Relaxed surfaces of Ti3ScCo3Pd9 (R-3m)

Miller indices refer to the conventional cell with roughly a = 5.5 Å, c = 26.7 Å. A slab's termination, or an adsorbate's site, needn't be the most stable one. Unless it was free, the lattice is the bulk crystal's, which may come from another functional.

A (0001) slab (6 Co, 18 Pd, 2 Sc and 6 Ti atoms, net moment 6.8 μB), relaxed in r2SCAN with the first 15 atoms held:
32
Lattice="5.4558 0 0 -2.7279 4.7249 0 0 0 30.3486" pbc="T T F"
Pd 0 1.581 11.696
Pd -1.359 3.934 11.696
Pd 1.359 3.934 11.696
Sc 0 0 14.015
Pd 2.728 0 14.015
Pd -1.364 2.362 14.015
Pd 1.364 2.362 14.015
Pd 1.369 0.79 16.334
Pd 4.087 0.79 16.334
Pd 2.728 3.144 16.334
Ti 0 3.15 16.353
Co 0 1.575 18.457
Ti 2.728 1.575 18.457
Co -1.364 3.937 18.457
Co 1.364 3.937 18.457
Pd -1.363 2.363 7.458
Pd 1.363 2.363 7.458
Pd 0 4.724 7.458
Ti 0 0 7.666
Ti 0 3.15 9.513
Co 1.366 0.788 9.586
Co 4.09 0.788 9.586
Co 2.728 3.148 9.586
Ti 2.728 1.575 11.721
Pd 2.728 0.001 20.562
Pd 1.365 2.362 20.562
Pd 4.091 2.362 20.562
Ti 0 0 20.674
Pd 1.348 0.778 22.855
Pd 4.108 0.778 22.855
Sc 0 3.15 22.935
Pd 2.728 3.168 22.855

A (01-12) slab (9 Co, 27 Pd, 3 Sc and 9 Ti atoms, net moment 10.2 μB), relaxed in r2SCAN with the first 16 atoms held:
48
Lattice="5.4558 0 0 0 9.4257 0 0 0 26.1022" pbc="T T F"
Pd 1.364 0.765 11.942
Pd 4.092 0.765 11.942
Co 1.364 5.478 11.942
Co 4.092 5.478 11.942
Pd 0 7.744 11.904
Ti 2.728 7.724 11.903
Ti 0 3.232 11.982
Pd 2.728 3.212 11.981
Pd 1.369 6.952 14.139
Pd 4.087 6.952 14.139
Pd 1.369 2.426 14.199
Pd 4.087 2.426 14.199
Co 0 4.689 14.169
Ti 2.728 4.689 14.169
Sc 0 9.402 14.169
Pd 2.728 9.402 14.169
Pd 1.369 2.36 7.395
Pd 4.087 2.36 7.395
Pd 2.728 9.319 7.401
Pd 0 4.809 7.474
Ti 0 9.333 7.597
Ti 2.728 4.822 7.678
Co 1.388 7.003 7.673
Co 4.068 7.003 7.673
Sc 2.728 1.544 9.562
Pd 0 1.549 9.673
Pd 1.356 3.976 9.745
Pd 4.1 3.976 9.745
Ti 0 6.228 9.659
Pd 1.362 8.532 9.716
Pd 4.094 8.532 9.716
Co 2.728 6.239 9.792
Co 1.335 3.944 16.334
Co 4.121 3.944 16.334
Pd 0 1.631 16.397
Pd 2.728 6.185 16.364
Pd 1.365 8.602 16.437
Pd 4.091 8.602 16.437
Ti 2.728 1.591 16.47
Ti 0 6.175 16.495
Co 2.728 3.198 18.28
Ti 0 3.206 18.362
Pd 1.383 0.943 18.636
Pd 4.072 0.943 18.636
Pd 1.342 5.399 18.608
Pd 4.114 5.399 18.608
Pd 0 7.823 18.696
Sc 2.728 7.883 18.692
